Relaxed structures: In0.9375Ga0.0625As/AlSb on In0.75Al0.25As(001)

Each layer is strained to the substrate's lattice, and an alloy is one quasirandom cell.

A superlattice of the two layers (Al24As24GaIn23Sb24), relaxed in r2SCAN:
96
Lattice="8.4584 0 0 0 8.4584 0 0 0 37.4496" pbc="T T T"
In 0.002 0.004 0.749
In 4.227 0.004 0.748
In 0.002 4.225 0.749
In 4.227 4.225 0.749
As 2.115 0.013 2.306
As 6.344 0.005 2.292
As 2.115 4.216 2.306
As 6.344 4.224 2.292
In 2.115 6.344 3.839
In 6.344 6.344 3.834
In 2.115 2.115 3.886
In 6.344 2.115 3.852
As 4.25 2.115 5.427
As 8.438 2.115 5.427
As 4.232 6.344 5.379
As 8.455 6.344 5.379
In 4.255 4.251 6.954
In 8.433 4.251 6.954
In 4.255 8.436 6.954
In 8.433 8.436 6.954
As 2.115 -0.001 8.459
As 2.115 4.23 8.459
As 6.344 4.329 8.554
As 6.344 8.358 8.554
In 2.115 2.115 9.997
In 6.344 2.115 9.997
In 2.115 6.344 9.997
Ga 6.344 6.344 9.998
As 4.329 6.344 11.441
As 8.359 6.344 11.441
As -0.001 2.115 11.536
As 4.23 2.115 11.536
In 4.251 4.254 13.041
In 8.437 4.254 13.041
In 4.251 8.433 13.041
In 8.437 8.433 13.041
As 6.344 4.234 14.615
As 2.115 4.252 14.569
As 2.115 8.436 14.569
As 6.344 8.453 14.615
In 2.115 2.115 16.105
In 2.115 6.344 16.146
In 6.344 2.115 16.151
In 6.344 6.344 16.164
As 0.013 2.115 17.705
As 4.216 2.115 17.705
As 0.005 6.344 17.724
As 4.224 6.344 17.724
Al 0.005 0.004 19.034
Al 4.224 0.004 19.034
Al 0.005 4.225 19.034
Al 4.224 4.225 19.034
Sb 2.115 0.001 20.619
Sb 6.344 0.003 20.609
Sb 2.115 4.228 20.619
Sb 6.344 4.226 20.609
Al 2.115 2.115 22.196
Al 6.344 2.115 22.191
Al 2.115 6.344 22.194
Al 6.344 6.344 22.186
Sb 4.231 2.115 23.775
Sb 8.457 2.115 23.775
Sb 4.231 6.344 23.773
Sb 8.457 6.344 23.773
Al -0.001 -0.001 25.355
Al 4.23 -0.001 25.355
Al -0.001 4.23 25.355
Al 4.23 4.23 25.355
Sb 2.115 0 26.936
Sb 6.344 0 26.938
Sb 2.115 4.229 26.936
Sb 6.344 4.229 26.938
Al 2.115 2.115 28.518
Al 6.344 2.115 28.519
Al 2.115 6.344 28.518
Al 6.344 6.344 28.519
Sb 0 2.115 30.1
Sb 4.229 2.115 30.1
Sb 0 6.344 30.1
Sb 4.229 6.344 30.1
Al -0.001 0 31.682
Al 4.23 0 31.682
Al -0.001 4.23 31.682
Al 4.23 4.23 31.682
Sb 2.115 0 33.263
Sb 6.344 -0.001 33.265
Sb 2.115 4.23 33.263
Sb 6.344 4.23 33.265
Al 2.115 2.115 34.846
Al 6.344 2.115 34.848
Al 2.115 6.344 34.847
Al 6.344 6.344 34.852
Sb 0.001 2.115 36.406
Sb 4.228 2.115 36.406
Sb 0.003 6.344 36.413
Sb 4.226 6.344 36.412
